Relaxed structures from a DFT study of the Si vacancy at the C core of the basal 90° Shockley partial in SiC (P63mc)

They can include metastable forms and reference structures, such as a clean host or a free molecule. Learned potentials proposed many of the starting structures, and made any amorphous part.

The defect in the dipole's cell (C448Si447), relaxed in r2SCAN:
895
Lattice="19.5527 -20.1928 -1.5565 17.7566 20.1928 1.5522 0 0 12.3107" pbc="T T T"
Si 8.963 -2.357 -0.168
C 8.893 -5.489 -0.068
C 5.532 -2.887 -0.056
C 17.575 -17.965 -0.028
Si 19.364 -17.341 -0.026
C 19.449 -15.448 -0.021
Si 15.934 -14.795 -0.019
Si 21.236 -14.821 -0.021
C 15.966 -12.905 -0.017
C 21.279 -12.919 -0.019
Si 14.201 -12.275 -0.017
Si 19.507 -12.287 -0.017
Si 24.849 -12.313 -0.022
C 14.201 -10.402 -0.016
C 19.517 -10.395 -0.015
C 24.863 -10.402 -0.016
Si 12.426 -9.79 -0.017
Si 17.739 -9.765 -0.014
Si 23.081 -9.757 -0.015
Si 28.43 -9.769 -0.015
C 12.411 -7.917 -0.019
C 17.718 -7.872 -0.012
C 23.074 -7.846 -0.012
C 28.441 -7.838 -0.01
Si 8.885 -7.342 -0.042
Si 14.169 -7.281 -0.013
Si 19.487 -7.24 -0.011
Si 24.857 -7.201 -0.01
Si 30.234 -7.212 -0.02
C 14.128 -5.403 -0.007
C 19.433 -5.35 -0.008
C 24.828 -5.288 -0.005
C 30.262 -5.293 -0.025
Si 10.643 -4.87 -0.018
Si 5.43 -4.787 -0.043
Si 15.872 -4.748 -0.005
Si 21.198 -4.706 -0.01
Si 32.084 -4.693 -0.018
Si 26.618 -4.621 0.028
C 10.641 -3.026 0.002
C 15.769 -2.857 0.005
C 21.08 -2.811 -0.012
C 32.166 -2.786 -0.026
Si 13.984 -2.255 0.011
Si 3.82 -2.227 -0.022
Si 19.259 -2.197 -0.005
Si 24.637 -2.116 0.01
Si 30.376 -2.11 -0.036
C 13.761 -0.371 0.033
C 4.117 -0.336 0.019
C 19.043 -0.312 -0.002
C 36.023 -0.302 -0.024
C 26.562 -2.686 0.088
Si 11.967 0.222 0.08
Si 5.996 0.268 0.092
Si 27.164 0.537 0.368
Si 9.393 0.22 1.274
C 8.072 -3.021 1.366
Si 25.072 0.535 1.402
C 8.96 2.094 1.444
C 20.224 -17.979 1.514
Si 22.027 -17.358 1.516
C 22.112 -15.462 1.517
C 16.802 -15.433 1.518
Si 18.58 -14.808 1.518
Si 23.911 -14.845 1.516
C 13.321 -12.883 1.523
C 18.619 -12.912 1.521
C 23.949 -12.937 1.519
Si 16.852 -12.281 1.521
Si 22.173 -12.294 1.521
C 11.545 -10.409 1.522
C 16.857 -10.398 1.523
C 22.188 -10.394 1.524
C 27.535 -10.418 1.524
Si 9.77 -9.803 1.519
Si 15.081 -9.776 1.523
Si 20.405 -9.761 1.525
Si 25.758 -9.759 1.524
C 9.763 -7.937 1.506
C 15.061 -7.893 1.524
C 20.389 -7.861 1.527
C 25.76 -7.836 1.528
Si 11.527 -7.32 1.522
Si 16.822 -7.256 1.527
Si 22.165 -7.226 1.528
Si 27.548 -7.193 1.533
C 11.507 -5.456 1.527
C 6.26 -5.442 1.502
C 16.77 -5.371 1.532
C 22.116 -5.331 1.53
C 27.557 -5.272 1.544
Si 8.033 -4.87 1.454
Si 13.241 -4.786 1.532
Si 18.523 -4.726 1.532
Si 23.89 -4.677 1.532
Si 29.385 -4.66 1.528
C 2.907 -2.86 1.51
C 13.163 -2.896 1.548
C 18.407 -2.832 1.535
C 23.771 -2.782 1.534
C 29.455 -2.762 1.527
Si 6.378 -2.345 1.514
Si 11.392 -2.312 1.54
Si 16.603 -2.217 1.545
Si 21.932 -2.174 1.532
Si 33.122 -2.176 1.516
C 1.362 -0.313 1.518
C 21.683 -0.292 1.53
C 33.363 -0.282 1.488
Si 3.174 0.308 1.527
Si 19.881 0.329 1.541
Si 35.164 0.336 1.506
Si 29.925 0.393 1.517
C 3.346 2.199 1.531
C 19.715 2.221 1.543
C 24.904 2.387 1.549
Si 5.165 2.805 1.539
Si 10.749 2.756 1.539
Si 21.46 2.867 1.539
Si 31.854 2.893 1.536
C 5.239 4.7 1.531
C 10.68 4.652 1.543
C 16.059 4.71 1.545
C 21.388 4.752 1.543
C 31.916 4.779 1.536
Si 7.048 5.295 1.518
Si 12.463 5.309 1.547
Si 17.83 5.355 1.542
Si 23.14 5.407 1.548
Si 28.42 5.459 1.543
C 7.074 7.217 1.529
C 12.438 7.219 1.544
C 17.793 7.252 1.54
C 23.114 7.287 1.542
C 28.421 7.324 1.538
Si 10.649 7.843 1.541
Si 16.007 7.868 1.542
Si 21.338 7.893 1.54
Si 26.646 7.92 1.543
C 10.654 9.763 1.542
C 16.005 9.763 1.54
C 21.329 9.773 1.535
C 26.64 9.782 1.534
Si 14.227 10.397 1.541
Si 19.558 10.402 1.538
Si 24.866 10.393 1.533
C 14.253 12.305 1.542
C 19.578 12.295 1.536
C 24.867 12.264 1.525
Si 16.043 12.929 1.539
Si 21.355 12.913 1.532
C 16.103 14.824 1.539
C 21.407 14.799 1.526
Si 17.901 15.454 1.535
C 18.018 17.351 1.534
Si 16.266 17.995 1.536
Si 27.66 -2.095 1.603
C 11.137 -0.425 1.604
C 16.375 -0.332 1.561
Si 14.551 0.281 1.59
C 14.372 2.174 1.562
C 30.079 2.287 1.552
Si 16.144 2.819 1.552
Si 26.656 2.992 1.598
C 26.659 4.848 1.569
C 6.757 -0.51 1.732
C 28.154 -0.241 1.732
C 8.265 -0.532 2.497
Si 8.804 -2.36 2.917
Si 8.881 -7.336 3.041
C 8.878 -5.478 3.016
Si 24.678 -2.12 3.042
C 30.821 -0.251 3.007
C 24.403 -0.237 2.999
Si 22.545 0.361 3.048
Si 32.566 0.358 3.042
Si 7.925 2.718 3.003
C 7.946 4.635 3.039
C 17.572 -17.966 3.054
Si 19.363 -17.343 3.055
C 19.448 -15.449 3.057
Si 15.945 -14.783 3.059
Si 21.236 -14.822 3.057
C 15.973 -12.898 3.061
C 21.278 -12.92 3.059
Si 14.204 -12.277 3.063
Si 19.507 -12.287 3.061
Si 24.852 -12.316 3.059
C 14.203 -10.404 3.063
C 19.517 -10.396 3.063
C 24.865 -10.403 3.062
Si 12.428 -9.794 3.06
Si 17.738 -9.767 3.063
Si 23.082 -9.758 3.063
Si 28.429 -9.77 3.066
C 12.415 -7.925 3.055
C 17.717 -7.874 3.066
C 23.075 -7.847 3.066
C 28.44 -7.839 3.073
Si 14.171 -7.284 3.061
Si 19.486 -7.241 3.067
Si 24.857 -7.202 3.067
Si 30.234 -7.212 3.073
C 14.131 -5.407 3.065
C 19.432 -5.352 3.07
C 24.83 -5.291 3.067
C 30.264 -5.294 3.08
Si 5.412 -4.81 3.052
Si 10.617 -4.832 3.051
Si 15.871 -4.747 3.071
Si 21.196 -4.708 3.069
Si 32.091 -4.701 3.068
Si 26.621 -4.624 3.073
C 5.495 -2.932 3.051
C 10.57 -2.939 3.063
C 15.764 -2.854 3.08
C 21.074 -2.815 3.07
C 32.187 -2.805 3.07
C 26.57 -2.69 3.075
Si 3.786 -2.24 3.058
Si 13.972 -2.25 3.092
Si 19.256 -2.199 3.075
Si 30.415 -2.114 3.063
C 13.678 -0.37 3.148
C 3.964 -0.342 3.074
C 19.032 -0.315 3.075
C 36.003 -0.302 3.054
Si 5.752 0.249 3.11
Si 0.503 0.322 3.064
Si 17.229 0.31 3.091
C 6.054 2.139 3.054
C 11.647 2.113 3.107
C 17.058 2.203 3.088
C 22.346 2.248 3.08
C 32.708 2.254 3.068
C 27.521 2.376 3.144
Si 13.441 2.776 3.103
Si 18.814 2.843 3.081
Si 24.063 2.931 3.098
Si 34.482 2.869 3.065
Si 29.272 2.998 3.087
C 13.367 4.675 3.087
C 18.732 4.731 3.081
C 24.023 4.804 3.097
C 29.294 4.851 3.077
Si 9.751 5.271 3.077
Si 15.148 5.331 3.086
Si 20.493 5.376 3.08
Si 25.776 5.447 3.103
Si 31.065 5.436 3.075
C 9.753 7.199 3.08
C 15.116 7.235 3.082
C 20.458 7.266 3.078
C 25.765 7.315 3.086
Si 7.973 7.852 3.075
Si 13.327 7.854 3.084
Si 18.678 7.88 3.079
Si 23.99 7.909 3.081
Si 29.305 7.92 3.077
C 13.328 9.761 3.082
C 18.671 9.768 3.077
C 23.981 9.777 3.073
Si 11.55 10.411 3.082
Si 16.897 10.399 3.079
Si 22.21 10.398 3.074
C 11.568 12.337 3.083
C 16.921 12.298 3.078
C 22.219 12.279 3.071
Si 13.367 12.946 3.08
Si 18.703 12.922 3.075
Si 23.991 12.879 3.064
C 13.415 14.848 3.078
C 18.762 14.813 3.073
Si 20.55 15.437 3.067
Si 15.227 15.466 3.077
C 15.335 17.365 3.074
Si 18.925 17.983 3.07
Si 11.797 0.213 3.211
Si 27.872 0.563 3.439
Si 8.306 0.197 4.319
C 8.044 -3.016 4.492
Si 29.969 0.538 4.465
C 8.775 2.063 4.531
C 20.227 -17.978 4.594
Si 22.03 -17.359 4.595
C 22.114 -15.463 4.595
C 16.8 -15.435 4.597
Si 18.579 -14.81 4.598
Si 23.913 -14.847 4.593
C 13.318 -12.889 4.601
C 18.619 -12.913 4.599
C 23.949 -12.939 4.596
Si 16.852 -12.281 4.601
Si 22.174 -12.295 4.599
C 11.545 -10.409 4.599
C 16.856 -10.398 4.603
C 22.188 -10.395 4.601
C 27.535 -10.423 4.603
Si 9.769 -9.803 4.596
Si 15.081 -9.775 4.601
Si 20.406 -9.761 4.602
Si 25.759 -9.76 4.603
C 9.762 -7.938 4.582
C 15.06 -7.892 4.602
C 20.391 -7.86 4.605
C 25.76 -7.835 4.606
Si 11.527 -7.323 4.587
Si 16.821 -7.256 4.605
Si 22.168 -7.224 4.605
Si 27.543 -7.184 4.612
C 6.254 -5.456 4.587
C 11.508 -5.462 4.58
C 16.769 -5.371 4.609
C 22.123 -5.326 4.607
C 27.534 -5.248 4.623
Si 8.016 -4.868 4.551
Si 13.245 -4.799 4.604
Si 18.522 -4.726 4.61
Si 23.901 -4.67 4.605
Si 29.34 -4.609 4.605
C 2.896 -2.861 4.6
C 13.175 -2.919 4.616
C 18.405 -2.833 4.614
C 23.805 -2.767 4.597
C 29.338 -2.634 4.6
Si 11.407 -2.365 4.634
Si 6.368 -2.29 4.589
Si 16.603 -2.217 4.62
Si 21.944 -2.172 4.602
Si 33.133 -2.177 4.6
C 6.549 -0.396 4.64
C 1.342 -0.314 4.61
C 16.383 -0.332 4.63
C 21.683 -0.292 4.579
C 33.366 -0.284 4.597
Si 3.146 0.305 4.625
Si 19.88 0.328 4.603
Si 35.166 0.335 4.604
Si 25.112 0.387 4.597
C 3.349 2.195 4.61
C 14.379 2.175 4.636
C 19.71 2.221 4.618
C 24.951 2.286 4.63
C 30.137 2.389 4.615
Si 10.662 2.67 4.622
Si 5.178 2.795 4.609
Si 16.146 2.82 4.628
Si 21.453 2.867 4.617
Si 31.888 2.935 4.61
C 10.642 4.607 4.621
C 5.243 4.694 4.607
C 16.061 4.71 4.624
C 21.385 4.753 4.619
C 26.656 4.834 4.645
C 31.936 4.808 4.612
Si 7.056 5.279 4.604
Si 12.44 5.285 4.624
Si 17.831 5.355 4.621
Si 23.134 5.42 4.624
Si 28.42 5.448 4.626
C 7.077 7.209 4.613
C 12.428 7.206 4.62
C 17.793 7.251 4.619
C 23.11 7.295 4.62
C 28.421 7.317 4.618
Si 10.646 7.843 4.621
Si 16.007 7.867 4.62
Si 21.335 7.895 4.618
Si 26.647 7.918 4.622
C 10.653 9.763 4.62
C 16.004 9.763 4.618
C 21.325 9.772 4.614
C 26.64 9.78 4.612
Si 14.227 10.399 4.62
Si 19.555 10.4 4.616
Si 24.866 10.391 4.611
C 14.252 12.307 4.619
C 19.572 12.29 4.614
C 24.865 12.262 4.604
Si 16.042 12.929 4.617
Si 21.347 12.904 4.611
C 16.101 14.825 4.615
C 21.392 14.786 4.607
Si 17.899 15.453 4.613
C 18.013 17.352 4.611
Si 16.26 17.994 4.613
Si 27.378 -2.066 4.67
Si 14.564 0.282 4.656
Si 26.662 2.973 4.671
C 10.977 -0.542 4.849
C 26.889 -0.233 4.795
C 9.428 -0.596 5.52
Si 8.974 -2.4 5.958
C 17.576 -17.965 6.131
Si 19.366 -17.341 6.134
C 19.45 -15.448 6.136
Si 15.934 -14.796 6.136
Si 21.238 -14.822 6.135
C 15.966 -12.905 6.138
C 21.279 -12.92 6.137
Si 14.201 -12.275 6.139
Si 19.508 -12.287 6.138
Si 24.852 -12.32 6.137
C 14.202 -10.402 6.139
C 19.517 -10.395 6.14
C 24.865 -10.407 6.14
Si 12.426 -9.791 6.137
Si 17.739 -9.765 6.141
Si 23.083 -9.759 6.141
Si 28.43 -9.771 6.141
C 12.411 -7.919 6.133
C 17.718 -7.873 6.143
C 23.075 -7.847 6.144
C 28.441 -7.84 6.145
Si 8.88 -7.34 6.12
Si 14.169 -7.284 6.141
Si 19.487 -7.24 6.144
Si 24.857 -7.202 6.145
Si 30.234 -7.212 6.136
C 8.887 -5.487 6.096
C 14.129 -5.408 6.145
C 19.433 -5.35 6.147
C 30.262 -5.294 6.13
Si 10.648 -4.89 6.135
Si 5.419 -4.789 6.126
Si 15.871 -4.748 6.149
Si 21.198 -4.706 6.146
Si 32.084 -4.693 6.138
C 10.655 -3.066 6.147
C 5.505 -2.906 6.125
C 21.08 -2.811 6.144
C 32.167 -2.786 6.131
Si 3.795 -2.226 6.141
Si 30.377 -2.111 6.12
C 24.226 -0.261 6.101
C 36.018 -0.304 6.14
C 30.643 -0.218 6.072
Si 22.481 0.351 6.128
Si 32.499 0.369 6.116
C 32.696 2.255 6.147
Si 7.915 2.669 6.126
Si 34.478 2.866 6.148
C 7.95 4.606 6.147
C 22.216 12.276 6.149
Si 23.989 12.873 6.145
Si 20.545 15.436 6.15
C 24.828 -5.289 6.15
Si 26.618 -4.621 6.184
C 15.767 -2.857 6.157
C 26.562 -2.686 6.243
Si 13.979 -2.253 6.162
Si 19.258 -2.197 6.151
Si 24.637 -2.116 6.165
C 13.736 -0.37 6.194
C 3.995 -0.334 6.163
C 19.042 -0.312 6.154
Si 0.508 0.322 6.155
Si 5.833 0.26 6.194
Si 17.224 0.309 6.17
C 6.052 2.15 6.151
C 11.655 2.105 6.166
C 17.055 2.202 6.168
C 22.338 2.247 6.151
C 27.509 2.354 6.223
Si 13.437 2.78 6.167
Si 18.814 2.84 6.161
Si 24.058 2.936 6.152
Si 29.263 2.946 6.17
C 13.365 4.675 6.162
C 18.731 4.729 6.16
C 24.021 4.805 6.156
C 29.288 4.82 6.163
Si 9.746 5.256 6.159
Si 15.146 5.33 6.161
Si 20.493 5.375 6.159
Si 25.776 5.445 6.177
Si 31.058 5.425 6.153
C 9.752 7.19 6.158
C 15.115 7.234 6.159
C 20.458 7.265 6.158
C 25.764 7.313 6.163
Si 7.974 7.846 6.155
Si 13.325 7.848 6.159
Si 18.678 7.879 6.158
Si 23.99 7.908 6.159
Si 29.305 7.921 6.155
C 13.329 9.756 6.159
C 18.67 9.767 6.156
C 23.981 9.776 6.152
Si 11.552 10.405 6.16
Si 16.896 10.398 6.157
Si 22.209 10.396 6.153
C 11.574 12.324 6.161
C 16.92 12.298 6.156
Si 13.37 12.944 6.16
Si 18.702 12.922 6.154
C 13.421 14.844 6.161
C 18.758 14.813 6.153
Si 15.23 15.465 6.157
C 15.343 17.364 6.157
Si 18.916 17.983 6.156
Si 11.906 0.214 6.26
Si 27.164 0.537 6.523
C 8.117 -2.961 7.548
Si 9.095 0.003 7.489
Si 8.049 -4.831 7.625
Si 6.428 -2.253 7.631
C 33.363 -0.282 7.647
Si 25.072 0.535 7.557
C 20.229 -17.977 7.676
Si 22.035 -17.359 7.676
C 22.113 -15.464 7.676
C 16.801 -15.432 7.674
Si 23.913 -14.852 7.673
Si 18.579 -14.807 7.673
C 13.321 -12.882 7.678
C 18.619 -12.911 7.676
C 23.948 -12.942 7.676
Si 16.852 -12.281 7.676
Si 22.174 -12.295 7.677
C 11.546 -10.409 7.678
C 16.856 -10.398 7.678
C 22.188 -10.395 7.679
C 27.537 -10.422 7.679
Si 9.77 -9.803 7.674
Si 15.08 -9.776 7.679
Si 20.405 -9.762 7.68
Si 25.759 -9.762 7.679
C 9.764 -7.939 7.662
C 15.06 -7.893 7.68
C 20.389 -7.862 7.683
C 25.761 -7.838 7.683
Si 11.53 -7.327 7.677
Si 16.821 -7.256 7.683
Si 22.165 -7.227 7.683
Si 27.548 -7.194 7.688
C 11.514 -5.471 7.681
C 6.275 -5.424 7.663
C 16.768 -5.371 7.687
C 22.116 -5.332 7.685
C 27.557 -5.272 7.699
Si 13.242 -4.79 7.684
Si 18.522 -4.725 7.687
Si 23.89 -4.677 7.687
Si 29.385 -4.66 7.684
C 2.912 -2.855 7.685
C 13.172 -2.903 7.696
C 18.404 -2.832 7.69
C 23.771 -2.782 7.689
C 29.455 -2.762 7.683
Si 11.402 -2.321 7.684
Si 16.599 -2.217 7.699
Si 21.932 -2.175 7.687
Si 33.122 -2.175 7.674
C 6.746 -0.411 7.652
C 1.366 -0.312 7.7
C 16.37 -0.333 7.717
C 21.683 -0.292 7.685
Si 3.183 0.306 7.706
Si 14.538 0.277 7.742
Si 19.882 0.329 7.696
Si 35.166 0.336 7.669
Si 29.925 0.393 7.672
C 8.9 1.978 7.654
C 3.348 2.198 7.692
C 14.364 2.17 7.714
C 19.715 2.221 7.698
C 30.079 2.287 7.707
C 24.904 2.388 7.704
Si 10.7 2.685 7.699
Si 5.166 2.802 7.679
Si 16.137 2.816 7.706
Si 21.46 2.866 7.694
Si 31.854 2.893 7.691
C 10.659 4.611 7.698
C 5.24 4.697 7.688
C 16.055 4.707 7.701
C 21.388 4.752 7.698
C 26.659 4.848 7.724
C 31.916 4.779 7.691
Si 7.056 5.27 7.686
Si 12.445 5.287 7.701
Si 17.827 5.354 7.698
Si 23.14 5.407 7.703
Si 28.42 5.459 7.698
C 7.077 7.203 7.694
C 12.431 7.205 7.699
C 17.791 7.25 7.697
C 23.114 7.287 7.699
C 28.421 7.324 7.693
Si 10.646 7.835 7.699
Si 16.005 7.865 7.698
Si 21.337 7.892 7.697
Si 26.646 7.919 7.699
C 10.653 9.758 7.699
C 16.004 9.761 7.697
C 21.328 9.772 7.694
C 26.64 9.781 7.69
Si 14.226 10.395 7.698
Si 19.558 10.401 7.694
Si 24.865 10.392 7.691
C 14.252 12.304 7.699
C 19.576 12.293 7.692
C 24.865 12.262 7.684
Si 16.042 12.929 7.696
Si 21.352 12.911 7.689
C 16.102 14.824 7.696
C 21.399 14.794 7.687
Si 17.9 15.453 7.694
C 18.016 17.35 7.699
Si 16.265 17.994 7.697
Si 27.66 -2.095 7.758
C 11.06 -0.455 7.765
Si 26.656 2.992 7.753
C 28.154 -0.241 7.887
Si 8.928 -2.239 9.072
C 17.571 -17.963 9.21
Si 19.362 -17.339 9.21
C 19.447 -15.446 9.213
Si 15.944 -14.782 9.214
Si 21.234 -14.82 9.212
C 15.972 -12.897 9.216
C 21.277 -12.919 9.215
Si 14.204 -12.277 9.218
Si 19.506 -12.287 9.216
Si 24.852 -12.317 9.213
C 14.203 -10.404 9.219
C 19.517 -10.395 9.218
C 24.865 -10.405 9.218
Si 12.429 -9.794 9.217
Si 17.738 -9.766 9.219
Si 23.082 -9.758 9.218
Si 28.43 -9.77 9.22
C 12.416 -7.925 9.215
C 17.717 -7.874 9.221
C 23.075 -7.847 9.221
C 28.441 -7.839 9.228
Si 8.886 -7.33 9.195
Si 14.17 -7.282 9.219
Si 19.486 -7.241 9.222
Si 24.857 -7.203 9.222
Si 30.234 -7.212 9.228
C 8.893 -5.47 9.171
C 14.13 -5.404 9.223
C 19.431 -5.352 9.225
C 24.83 -5.292 9.222
C 30.264 -5.294 9.235
Si 5.442 -4.767 9.204
Si 10.635 -4.837 9.206
Si 15.87 -4.746 9.227
Si 21.196 -4.708 9.224
Si 32.09 -4.7 9.223
Si 26.621 -4.624 9.228
C 10.627 -2.967 9.221
C 5.56 -2.865 9.203
C 15.762 -2.854 9.237
C 21.074 -2.816 9.225
C 32.185 -2.805 9.225
C 26.57 -2.69 9.23
Si 3.833 -2.22 9.215
Si 13.968 -2.249 9.244
Si 19.255 -2.199 9.23
Si 24.678 -2.12 9.197
Si 30.414 -2.114 9.219
C 4.091 -0.331 9.242
C 19.032 -0.315 9.229
C 30.819 -0.25 9.163
C 36.009 -0.301 9.219
C 24.403 -0.237 9.154
Si 0.515 0.324 9.233
Si 5.955 0.278 9.193
Si 17.229 0.309 9.243
Si 22.545 0.361 9.203
Si 32.564 0.359 9.198
C 6.057 2.155 9.204
C 17.058 2.202 9.241
C 22.346 2.248 9.235
C 32.707 2.254 9.223
Si 7.906 2.628 9.173
Si 18.814 2.843 9.235
Si 34.481 2.871 9.221
Si 29.272 2.998 9.242
C 7.957 4.578 9.221
C 13.36 4.663 9.242
C 18.732 4.73 9.236
C 29.294 4.851 9.232
Si 9.746 5.239 9.233
Si 15.143 5.326 9.24
Si 20.493 5.376 9.236
Si 31.065 5.436 9.23
C 9.751 7.18 9.237
C 15.112 7.231 9.238
C 20.458 7.266 9.235
C 25.765 7.315 9.242
Si 7.976 7.846 9.231
Si 13.322 7.844 9.238
Si 18.678 7.881 9.235
Si 23.99 7.91 9.237
Si 29.306 7.92 9.233
C 13.327 9.755 9.238
C 18.672 9.769 9.234
C 23.982 9.778 9.23
Si 11.549 10.408 9.237
Si 16.898 10.399 9.234
Si 22.213 10.403 9.231
C 11.568 12.335 9.238
C 16.923 12.299 9.234
C 22.224 12.286 9.227
Si 13.367 12.946 9.235
Si 18.705 12.925 9.232
Si 23.998 12.893 9.222
C 13.415 14.848 9.234
C 18.765 14.816 9.232
Si 20.554 15.444 9.229
Si 15.227 15.466 9.234
C 15.335 17.365 9.234
Si 18.929 17.985 9.239
C 13.664 -0.373 9.299
Si 11.758 0.197 9.338
C 11.641 2.092 9.259
C 27.521 2.376 9.299
Si 13.434 2.765 9.254
Si 24.063 2.931 9.254
C 24.024 4.803 9.253
Si 25.776 5.447 9.258
Si 27.872 0.563 9.594
C 8.123 -2.965 10.632
Si 29.968 0.538 10.621
C 20.228 -17.975 10.745
Si 22.032 -17.355 10.747
C 22.113 -15.461 10.749
Si 23.911 -14.847 10.747
Si 9.771 -9.803 10.75
C 9.765 -7.939 10.735
Si 11.529 -7.32 10.747
C 11.509 -5.457 10.746
C 6.28 -5.43 10.735
Si 8.049 -4.838 10.697
C 2.919 -2.849 10.75
Si 6.472 -2.241 10.74
C 21.684 -0.292 10.734
C 8.721 1.819 10.713
C 16.799 -15.434 10.753
Si 18.578 -14.808 10.753
C 13.318 -12.889 10.757
C 18.618 -12.912 10.755
C 23.948 -12.939 10.75
Si 16.852 -12.28 10.756
Si 22.173 -12.294 10.753
C 11.546 -10.409 10.755
C 16.856 -10.397 10.758
C 22.188 -10.394 10.757
C 27.536 -10.42 10.755
Si 15.081 -9.774 10.757
Si 20.406 -9.76 10.757
Si 25.759 -9.759 10.757
C 15.06 -7.89 10.758
C 20.39 -7.86 10.76
C 25.76 -7.834 10.761
Si 16.821 -7.255 10.76
Si 22.168 -7.223 10.76
Si 27.543 -7.184 10.766
C 16.768 -5.371 10.765
C 22.123 -5.326 10.762
C 27.534 -5.248 10.778
Si 13.244 -4.792 10.763
Si 18.522 -4.726 10.765
Si 23.901 -4.67 10.76
Si 29.339 -4.609 10.76
C 13.174 -2.906 10.782
C 18.404 -2.833 10.769
C 23.805 -2.767 10.752
C 29.337 -2.634 10.755
Si 11.403 -2.346 10.789
Si 16.602 -2.218 10.775
Si 21.944 -2.172 10.757
Si 33.132 -2.176 10.755
Si 27.377 -2.066 10.825
C 1.395 -0.311 10.769
C 6.915 -0.266 10.803
C 16.386 -0.333 10.782
C 33.363 -0.283 10.752
Si 3.232 0.307 10.777
Si 14.57 0.28 10.797
Si 19.88 0.328 10.757
Si 35.163 0.337 10.759
Si 25.112 0.387 10.752
C 3.368 2.196 10.772
C 14.384 2.173 10.787
C 19.711 2.221 10.773
C 24.951 2.286 10.785
C 30.136 2.39 10.77
Si 10.679 2.61 10.788
Si 5.192 2.785 10.767
Si 16.149 2.82 10.78
Si 21.454 2.867 10.772
Si 31.887 2.936 10.765
Si 26.662 2.973 10.827
C 10.629 4.566 10.781
C 5.248 4.685 10.768
C 16.061 4.71 10.777
C 21.386 4.753 10.774
C 26.656 4.835 10.8
C 31.935 4.808 10.767
Si 7.057 5.275 10.751
Si 12.437 5.268 10.779
Si 17.831 5.356 10.775
Si 23.134 5.42 10.779
Si 28.42 5.448 10.781
C 7.076 7.205 10.765
C 12.423 7.194 10.777
C 17.793 7.252 10.774
C 23.11 7.295 10.775
C 28.421 7.317 10.774
Si 10.645 7.838 10.773
Si 16.007 7.867 10.774
Si 21.336 7.897 10.773
Si 26.647 7.918 10.777
C 10.653 9.759 10.774
C 16.005 9.763 10.773
C 21.328 9.776 10.77
C 26.641 9.78 10.767
Si 14.227 10.398 10.773
Si 19.559 10.405 10.771
Si 24.867 10.395 10.767
C 14.252 12.307 10.774
C 19.581 12.298 10.769
C 24.87 12.268 10.759
Si 16.043 12.93 10.772
Si 21.359 12.919 10.766
C 16.102 14.825 10.772
C 21.415 14.807 10.764
Si 17.901 15.456 10.77
C 18.016 17.353 10.774
Si 16.262 17.996 10.773
C 8.374 0.3 10.908
C 10.954 -0.498 11.003
C 26.889 -0.233 10.95
C 9.396 -0.465 11.665
C 30.641 -0.218 12.227
C 24.226 -0.261 12.257
Si 0.515 0.325 12.294
Si 17.226 0.31 12.323
Si 22.481 0.351 12.284
Si 32.496 0.37 12.27
C 11.687 2.11 12.327
C 6.085 2.151 12.337
C 17.057 2.202 12.322
C 22.337 2.247 12.306
C 32.694 2.256 12.301
Si 7.921 2.694 12.291
Si 13.461 2.787 12.321
Si 18.815 2.841 12.315
Si 24.058 2.936 12.307
Si 29.263 2.946 12.325
Si 34.476 2.868 12.302
C 7.955 4.614 12.284
C 13.373 4.678 12.319
C 18.732 4.729 12.314
C 24.021 4.805 12.311
C 29.288 4.82 12.318
Si 9.752 5.261 12.309
Si 15.152 5.334 12.314
Si 20.493 5.375 12.314
Si 25.776 5.445 12.332
Si 31.058 5.425 12.309
C 9.753 7.192 12.311
C 15.117 7.236 12.313
C 20.458 7.266 12.312
C 25.764 7.313 12.318
Si 13.326 7.849 12.312
Si 7.974 7.851 12.305
Si 18.678 7.881 12.312
Si 23.99 7.91 12.314
Si 29.306 7.921 12.311
C 13.33 9.756 12.311
C 18.672 9.77 12.31
C 23.983 9.778 12.306
Si 11.552 10.405 12.313
Si 16.898 10.4 12.311
Si 22.213 10.402 12.307
C 11.574 12.325 12.315
C 16.923 12.3 12.311
C 22.226 12.286 12.304
Si 13.37 12.944 12.314
Si 18.706 12.926 12.308
Si 24 12.889 12.297
C 13.421 14.844 12.316
C 18.767 14.817 12.306
Si 20.556 15.446 12.301
Si 15.23 15.465 12.312
C 15.341 17.364 12.312
Si 18.935 17.987 12.309
C 27.509 2.354 12.378
